Relaxed structures: In0.375Ga0.625As0.8125Sb0.1875/Al0.3125Ga0.6875As0.5Sb0.5 on InP(001)

Each layer is strained to the substrate's lattice, and an alloy is one quasirandom cell.

A superlattice of the two layers (Al9As32Ga30In9Sb16), relaxed in r2SCAN:
96
Lattice="8.3226 0 0 0 8.3226 0 0 0 35.4083" pbc="T T T"
Ga 4.186 0.06 0.703
Ga 8.316 4.033 0.726
Ga 4.172 4.117 0.696
In 8.303 0.14 0.761
As 2.087 4.033 2.047
As 6.24 4.044 2.095
As 2.2 0.135 2.172
As 6.126 0.135 2.218
In 2.051 6.199 3.513
Ga 2.143 2.142 3.621
In 6.284 6.217 3.574
Ga 6.183 2.132 3.665
As 0.021 2.11 4.928
As 4.142 2.217 5.129
As 0.03 6.226 5.133
Sb 4.142 6.135 5.279
In 0.084 0.07 6.571
In 4.06 0.14 6.721
In 0.007 4.098 6.658
Ga 4.154 4.047 6.801
As 2.145 4.105 8.22
As 6.177 4.096 8.22
As 2.025 0.031 8.336
Sb 6.281 0.016 8.323
Ga 2.029 6.192 9.602
Ga 2.087 2.109 9.686
Ga 6.298 6.091 9.678
Ga 6.224 2.185 9.76
As 0.015 2.2 11.015
As 4.138 2.1 11.128
As 0.021 6.1 11.058
Sb 4.143 6.229 11.187
In 0.008 0.032 12.473
Ga 0.024 4.099 12.525
Ga 4.151 0.133 12.624
Ga 4.136 4.036 12.635
As 6.275 4.038 13.918
As 2.127 0.125 14.04
As 6.191 0.13 13.995
As 2.044 4.037 13.966
In 2.018 6.211 15.424
In 6.288 6.224 15.371
Ga 2.051 2.117 15.509
Ga 6.27 2.107 15.464
As 4.181 2.124 16.859
As 8.302 2.099 16.916
As 8.292 6.22 17.041
Sb 4.176 6.22 17.102
Al 8.309 0.02 18.296
Ga 4.167 0.181 18.367
Ga 8.242 4.134 18.399
Ga 4.24 3.996 18.467
Sb 2.073 0.07 19.917
Sb 6.245 0.053 19.923
Sb 2.074 4.103 19.937
As 6.249 4.094 19.893
Al 6.149 6.118 21.306
Ga 2.189 6.252 21.417
Al 6.264 2.192 21.463
Al 2.057 2.081 21.603
As 4.207 6.207 22.834
As 4.2 2.114 22.856
As 8.281 2.125 22.914
Sb 8.303 6.22 22.859
Ga 4.26 0 24.187
Ga 8.215 0.1 24.3
Ga 4.171 4.158 24.277
Al -0.001 4.069 24.405
Sb 2.109 0.022 25.719
As 6.204 0.033 25.702
As 2.123 4.12 25.704
As 6.207 4.137 25.703
Ga 6.23 6.243 27.02
Ga 6.148 2.09 27.128
Ga 2.088 6.117 27.124
Ga 2.195 2.189 27.232
As 4.206 2.122 28.648
Sb 4.195 6.225 28.642
Sb 8.285 6.197 28.64
Sb 8.3 2.122 28.67
Ga 4.163 0.114 30.066
Ga 4.273 4.072 30.152
Al 0.003 8.308 30.189
Ga 8.198 4.172 30.302
Sb 2.132 0.027 31.72
Sb 6.193 0.014 31.708
Sb 2.133 4.15 31.678
As 6.172 4.139 31.725
Al 6.211 2.18 33.221
Al 6.091 6.136 33.178
Al 2.106 2.111 33.32
Ga 2.243 6.229 33.253
As 8.296 2.184 34.552
Sb 8.317 6.162 34.622
As 4.186 2.098 34.666
As 4.192 6.235 34.763
